Relaxed structures from a DFT study of an O vacancy near the interface of SiO2 on Si(001) (model 2)

They can include metastable forms and reference structures, such as a clean host or a free molecule. Learned potentials proposed many of the starting structures, and made any amorphous part.

A periodic cell (H12O167Si334, charge +1, net moment 1 μB), relaxed in HSE06:
513
Lattice="12.1738 12.1738 0 -12.1738 12.1738 0 0.0833 -0.0539 29.9199" pbc="T T T"
H -0.068 8.168 0.08
H -0.077 20.328 0.07
Si -3.121 6.948 0.229
Si -3.127 19.12 0.246
Si -5.16 10.744 0.563
Si 7.026 10.744 0.559
Si 4.106 5.254 0.686
O -4.333 7.931 0.689
O 7.83 7.919 0.712
Si 4.103 17.426 0.684
Si -11.245 12.576 0.834
Si 0.925 12.573 0.838
O -3.575 5.575 0.951
O -3.57 17.737 0.955
Si -2.125 3.007 1.103
O 3.891 6.803 1.087
Si -1.026 7.75 1.115
Si -2.12 15.187 1.141
O 3.888 18.974 1.086
Si -1.028 19.923 1.118
Si 0.009 4.093 1.236
O -10.133 11.425 1.169
O 2.039 11.425 1.173
H -8.674 13.398 1.205
H 3.525 13.395 1.164
Si 4.911 13.927 1.243
Si 0.014 16.275 1.246
Si -1.27 11.638 1.291
Si 10.908 11.638 1.283
Si -7.287 13.928 1.265
O 2.986 9.099 1.908
O 2.985 21.273 1.907
Si -4.864 8.842 1.962
Si 7.307 8.847 1.973
Si -3.442 4.59 2.25
Si -6.03 12.225 2.235
Si 6.151 12.224 2.23
Si 1.126 2.334 2.307
Si 1.128 14.508 2.307
Si -3.441 16.769 2.269
Si 3.543 7.653 2.434
Si -7.438 15.938 2.389
Si 4.736 15.93 2.381
Si 3.543 19.826 2.433
Si -0.129 6.065 2.481
Si -1.183 9.648 2.489
Si -9.662 10.561 2.472
Si 2.512 10.561 2.474
Si -2.253 13.319 2.514
Si 9.92 13.323 2.497
Si -0.128 18.244 2.49
Si -1.182 21.825 2.487
Si -6.586 8.003 3.525
Si 5.585 8.007 3.531
Si 6.735 16.444 3.546
Si -3.146 9.187 3.637
Si 9.03 9.193 3.64
Si -7.822 11.493 3.629
Si 4.356 11.494 3.626
Si 7.931 12.834 3.65
Si -5.44 16.446 3.557
Si 2.951 3.006 3.688
Si 1.792 6.674 3.712
Si -4.248 12.832 3.655
Si 2.956 15.173 3.685
Si 1.795 18.849 3.715
Si -1.904 5.456 3.836
Si 0.635 10.218 3.843
Si -1.902 17.638 3.847
Si 0.636 22.393 3.842
Si -0.528 1.813 3.885
Si -0.523 13.986 3.891
Si -6.044 6.123 4.904
Si 6.128 6.127 4.909
Si -7.235 9.713 5.029
Si 4.938 9.718 5.033
Si -3.684 10.992 5.03
Si 8.492 10.998 5.031
Si -8.497 13.339 4.98
Si 3.68 13.336 4.98
Si -4.868 14.65 5.004
Si 7.307 14.652 4.998
Si 2.387 4.837 5.057
Si -2.538 7.35 5.054
Si 0.051 12.103 5.137
Si 2.392 17.006 5.053
Si -2.538 19.53 5.059
Si 0.048 24.28 5.135
Si -1.202 3.655 5.167
Si 1.222 8.424 5.177
Si -1.202 15.828 5.17
Si 1.224 20.6 5.178
Si 4.288 5.476 6.312
Si 4.291 17.648 6.309
Si -4.32 6.701 6.41
Si -0.674 7.883 6.436
Si -9.068 9.089 6.409
Si 3.104 9.09 6.409
Si -5.47 10.356 6.413
Si 6.705 10.362 6.415
Si -1.836 11.536 6.406
Si 10.338 11.541 6.409
Si -10.279 12.736 6.42
Si 1.898 12.732 6.419
Si -6.69 14 6.357
Si 5.488 14.003 6.354
Si -3.063 15.205 6.433
Si 9.11 15.209 6.429
Si -4.32 18.877 6.413
Si -0.672 20.059 6.437
Si 0.616 4.271 6.492
Si 0.621 16.44 6.489
Si 3.679 7.266 7.746
Si -6.079 12.181 7.74
Si 6.098 12.189 7.742
Si -7.294 15.831 7.717
Si 4.884 15.831 7.717
Si 3.683 19.439 7.745
Si 1.252 2.398 7.77
Si -3.673 4.873 7.767
Si -0.032 6.088 7.821
Si -4.895 8.526 7.771
Si 7.279 8.53 7.77
Si -1.233 9.725 7.779
Si -9.689 10.916 7.771
Si 2.485 10.916 7.773
Si -2.432 13.363 7.759
Si 9.742 13.372 7.759
Si 1.256 14.567 7.768
Si -3.674 17.046 7.766
Si -0.028 18.259 7.813
Si -1.234 21.901 7.778
Si -0.588 1.781 9.113
Si 3.068 3.035 9.115
Si 1.834 6.711 9.121
Si -6.708 7.91 9.132
Si 5.464 7.913 9.128
Si -3.062 9.115 9.119
Si 9.111 9.117 9.118
Si 0.625 10.326 9.109
Si -7.881 11.565 9.117
Si 4.293 11.57 9.116
Si -4.248 12.748 9.103
Si 7.927 12.764 9.107
Si -0.583 13.944 9.109
Si 3.071 15.207 9.112
Si -5.488 16.419 9.121
Si 6.688 16.425 9.125
Si -1.849 17.629 9.145
Si 1.835 18.882 9.114
Si 0.623 22.501 9.106
Si -1.855 5.461 9.154
Si -4.881 14.553 10.447
Si -1.221 15.766 10.447
Si 2.445 17.043 10.446
Si -1.224 3.602 10.459
Si 2.443 4.871 10.455
Si -6.073 6.097 10.478
Si 6.096 6.096 10.469
Si -2.445 7.317 10.485
Si 1.226 8.531 10.503
Si -7.301 9.75 10.484
Si 4.87 9.754 10.478
Si -3.64 10.938 10.483
Si 8.535 10.949 10.473
Si 0.026 12.125 10.499
Si -8.506 13.371 10.482
Si 3.671 13.374 10.486
Si 7.298 14.569 10.461
Si -2.438 19.486 10.475
Si 1.227 20.702 10.492
Si 0.021 24.304 10.491
Si 0.603 4.253 11.787
Si 4.273 5.481 11.814
Si -4.256 6.731 11.846
Si -9.133 9.178 11.849
Si -5.47 10.359 11.828
Si 6.702 10.371 11.811
Si -6.682 13.952 11.843
Si -3.046 15.114 11.783
Si 9.127 15.14 11.81
Si 0.605 16.419 11.773
Si 4.269 17.656 11.81
Si -4.252 18.887 11.826
Si -0.625 20.109 11.841
Si -0.628 7.934 11.85
Si 3.046 9.186 11.855
Si -1.797 11.486 11.858
Si 10.371 11.5 11.853
Si -10.321 12.732 11.853
Si 1.859 12.736 11.863
Si 5.491 13.97 11.851
Si 1.245 2.431 13.115
Si -3.651 4.835 13.086
Si -0.052 6.071 13.133
Si 3.678 7.339 13.135
Si 1.251 14.612 13.121
Si -7.257 15.818 13.146
Si -3.665 16.972 13.053
Si -0.05 18.237 13.111
Si 3.675 19.507 13.133
Si -4.82 8.596 13.211
Si 7.374 8.6 13.164
Si -6.136 12.117 13.239
Si 6.047 12.128 13.232
Si -2.449 13.295 13.181
Si 9.727 13.306 13.19
Si 4.908 15.832 13.159
Si -1.188 9.71 13.323
Si -9.757 10.934 13.318
Si 2.428 10.939 13.333
Si -1.181 21.899 13.306
Si -0.567 1.786 14.441
Si 1.79 6.753 14.39
Si 5.552 7.955 14.447
Si -0.57 13.956 14.428
Si -9.082 15.187 14.448
Si -1.901 17.566 14.427
Si 1.782 18.921 14.373
Si -1.888 5.42 14.484
Si -6.663 7.959 14.489
Si 3.081 15.218 14.474
Si -5.409 16.396 14.494
Si 6.752 16.453 14.497
Si -4.283 12.664 14.557
Si 7.883 12.691 14.563
Si -3.035 9.149 14.7
Si 9.142 9.151 14.662
Si -7.92 11.482 14.698
Si 4.272 11.524 14.706
Si 0.609 10.334 14.766
Si 0.602 22.522 14.763
Si 2.545 4.952 15.627
Si 2.539 17.161 15.664
Si -5.787 18.36 15.726
Si -1.183 3.58 15.782
Si -5.821 6.207 15.789
Si -4.739 14.57 15.823
Si 7.428 14.625 15.798
Si -1.198 15.755 15.76
Si -2.773 19.262 15.801
Si -2.767 7.108 15.887
Si -8.508 13.43 15.902
Si 3.67 13.469 15.938
Si -0.003 0.153 16.017
Si 1.142 8.351 16.023
Si 4.887 9.583 16.023
Si -0.02 12.307 15.993
Si 1.123 20.523 15.981
Si -7.357 9.569 16.072
Si -3.696 10.968 16.131
Si 8.525 10.983 16.11
O -4.31 6.653 16.412
O -4.302 18.822 16.392
Si 0.651 4.457 16.933
Si 4.256 6.021 16.89
Si 0.608 16.662 16.922
Si 4.214 18.231 16.987
Si -6.603 14.108 17.114
Si 5.58 14.229 17.124
Si -0.745 19.439 17.104
Si -0.696 7.257 17.216
Si 3.291 8.195 17.156
Si -2.065 12.408 17.223
Si 10.119 12.423 17.242
Si -2.797 14.73 17.172
Si 9.353 14.763 17.175
Si -10.344 13.106 17.338
Si 1.792 13.095 17.313
Si 3.181 20.394 17.27
Si -5.493 9.99 17.489
Si 6.723 10.066 17.482
O -0.01 5.822 17.571
O -0.069 18.025 17.564
O -6.847 15.526 17.87
O 5.345 15.595 17.967
H -9.98 11.977 18.227
H 2.161 11.993 18.237
O 6.066 13.148 18.23
O -6.242 13.053 18.285
Si 1.553 3.034 18.515
Si 1.475 15.182 18.47
O -1.064 20.151 18.522
O -3.081 3.367 18.619
Si 4.351 4.419 18.561
Si 4.273 16.601 18.642
O -0.888 7.88 18.706
O -2.997 15.469 18.652
O 3.315 8.431 18.826
O 2.93 15.749 18.949
O 2.968 20.662 18.881
O 2.988 3.676 19.026
O -2.228 10.058 19.044
Si -6.209 11.611 19
Si 6.065 11.738 18.968
O -3.49 7.804 19.234
Si -5.017 8.4 19.267
O 9.829 10.118 19.25
Si 7.202 8.697 19.42
Si -1.689 11.549 19.358
Si 10.474 11.604 19.403
O -6.059 7.157 19.464
Si -2.088 8.54 19.544
O -3.564 20.044 19.527
O -7.681 11.329 19.621
O 4.588 11.485 19.587
Si -2.07 20.748 19.596
O 0.604 2.975 19.821
O 5.781 7.676 19.849
O -0.126 11.567 19.838
O 0.553 15.126 19.797
O -0.13 23.794 19.848
O -6.972 17.088 19.878
O 4.85 17.096 20.066
Si 4.072 8.254 20.203
O -5.154 11.668 20.23
O 7.103 11.786 20.205
Si -3.175 15.26 20.25
Si 8.929 15.427 20.231
H -5.14 9.207 20.502
O -4.222 14.071 20.522
Si 2.877 20.466 20.488
H 7.113 9.524 20.631
O -2.553 12.075 20.623
O 9.67 12.265 20.644
O 7.942 14.202 20.569
Si 5.315 18.529 20.641
Si 5.406 6.206 20.765
O 2.337 11.789 20.785
O -9.874 12.168 20.799
O -1.796 2.955 20.866
O -1.767 14.86 20.92
O 1.361 20.07 20.897
O -3.91 4.532 20.975
Si -8.556 11.229 20.971
Si 3.809 11.173 20.956
Si -4.055 12.54 21.014
Si 8.157 12.68 21.035
O -3.772 16.563 21.026
O 3.983 19.388 21.007
O -1.318 20.685 21.005
O 3.96 6.897 21.093
O -1.691 8.542 21.105
O 3.881 9.535 21.109
Si 0.764 11.922 21.15
Si -0.231 2.781 21.178
O -8.983 9.697 21.202
Si -11.45 12.082 21.163
Si -0.18 14.828 21.189
O 0.149 1.309 21.72
O 0.354 13.386 21.693
Si -0.029 20.01 21.724
O -0.463 6.379 21.799
Si -0.319 7.994 21.804
O -0.444 18.455 21.831
O -5.883 5.998 21.894
O -5.698 18.099 21.9
O -7.658 11.674 22.228
O 4.569 11.713 22.249
O 0.143 3.86 22.303
O 0.552 10.838 22.299
O 0.127 15.92 22.324
Si -4.693 16.859 22.329
Si 7.329 16.977 22.289
O 0.6 23.145 22.299
H -4.237 12.404 22.459
H 7.95 12.489 22.47
O -5.534 15.544 22.749
O 6.568 15.607 22.734
Si -0.169 5.295 22.954
Si -0.134 17.368 22.972
O 0.079 20.776 23.155
O -0.249 8.624 23.317
O -3.947 5.228 23.574
Si -0.065 10.207 23.635
O -3.858 17.352 23.613
Si 0.024 22.348 23.559
O 1.128 5.802 23.742
O -7.197 13.72 23.71
O 4.964 13.746 23.749
O 1.183 17.887 23.719
O 10.69 10.71 23.808
Si -7.596 12.16 23.76
Si 4.595 12.184 23.795
O -1.494 10.915 23.868
O -1.384 5.3 24
Si -6.075 14.796 24.092
Si 6.106 14.827 24.08
O -1.309 17.393 24.065
O -9.048 11.915 24.425
O 3.134 11.893 24.423
Si -2.771 4.802 24.613
O -6.489 11.381 24.621
O 5.703 11.397 24.645
O -2.642 3.19 24.746
Si -2.703 16.938 24.685
O 8.191 10.633 24.791
O -3.998 10.655 24.81
O 7.327 14.042 24.811
O -2.633 15.332 24.837
O 0.959 10.452 24.865
O -4.875 14.046 24.883
O 0.964 22.628 24.851
O 3.21 5.254 25.04
O 5.593 6.353 24.955
O -5.857 8.874 24.977
O 6.306 8.877 24.967
Si 9.711 11.092 25.038
O -6.747 15.923 25.012
O 5.607 18.528 24.968
Si -2.497 11.127 25.112
O 5.474 15.918 25.072
O 3.236 17.4 25.064
Si 1.624 5.417 25.215
O 9.648 12.712 25.205
Si 1.652 17.564 25.217
Si -5.478 10.39 25.372
Si 6.715 10.386 25.373
O -2.579 12.722 25.39
Si 8.824 14.092 25.441
Si 4.72 5.099 25.495
Si -9.808 10.972 25.488
Si 2.367 10.961 25.495
Si -3.396 14.103 25.547
Si 4.75 17.273 25.515
O 0.959 3.988 25.633
O 0.985 16.143 25.653
Si -6.141 7.598 25.905
Si 6.031 7.595 25.893
O -8.875 9.718 25.898
O 3.298 9.702 25.897
O -2.997 5.479 26.069
O -2.953 17.659 26.11
O 1.242 6.629 26.218
O -1.896 10.151 26.249
O 10.289 10.196 26.247
O 1.244 18.796 26.189
O -9.276 14.639 26.547
O 2.902 14.591 26.607
O -4.809 19.413 26.727
Si 1.367 2.917 26.786
O -4.822 7.239 26.762
Si 1.377 15.073 26.81
O 0.434 1.57 26.853
O -7.344 7.906 26.935
O 4.834 7.894 26.933
O 2.112 11.743 26.877
O -10.064 11.761 26.868
O 0.438 13.73 26.851
O -5.546 10.548 26.997
O 6.655 10.533 26.998
O 8.76 14.375 27.026
O 4.743 5.128 27.107
O -3.502 14.434 27.115
O 4.757 17.325 27.128
H -8.576 14.784 27.188
H 3.623 14.822 27.199
Si -3.906 6.024 27.295
Si -8.464 8.996 27.296
Si 3.716 8.989 27.298
Si -3.904 18.209 27.302
O -0.173 8.507 27.533
O -0.175 20.679 27.502
Si 1.07 7.433 27.613
Si -1.071 9.87 27.601
Si 1.067 19.602 27.585
Si -1.062 22.052 27.588
Si -11.291 12.407 27.686
Si 0.881 12.396 27.688
O -4.873 16.993 27.772
O 7.314 16.974 27.786
O 2.41 8.292 27.939
O -0.199 11.211 27.856
O 2.402 20.464 27.923
O -0.183 23.385 27.867
O -6.729 15.076 28.107
O 5.426 15.081 28.101
O 1.166 3.699 28.167
O 1.148 15.856 28.186
Si -6.403 16.669 28.162
Si 5.779 16.669 28.173
O -7.778 10.04 28.34
O 4.412 10.035 28.331
O -6.7 12.459 28.31
O 5.483 12.453 28.291
Si -6.37 10.861 28.385
Si 5.82 10.857 28.38
O -3.033 6.589 28.541
O 9.285 12.324 28.526
Si 8.865 13.886 28.547
O -2.906 12.342 28.55
Si -3.341 13.899 28.614
O -3.052 18.78 28.555
O 0.899 18.448 28.726
O 0.905 6.28 28.753
O -2.189 9.797 28.791
O -2.177 21.961 28.781
Si -6.34 13.836 29.089
Si 5.85 13.834 29.059
O -10.906 12.899 29.182
O 1.261 12.887 29.184
Si 1.301 4.794 29.323
O 7.443 13.973 29.3
Si 1.297 16.971 29.321
O -2.322 2.649 29.416
O -4.753 13.96 29.39
O -2.338 14.835 29.458
Si -2.796 11.098 29.622
Si 9.389 11.091 29.608
O -6.703 17.294 29.61
O 5.481 17.286 29.624
O 2.861 4.744 29.8
O 2.861 16.925 29.787
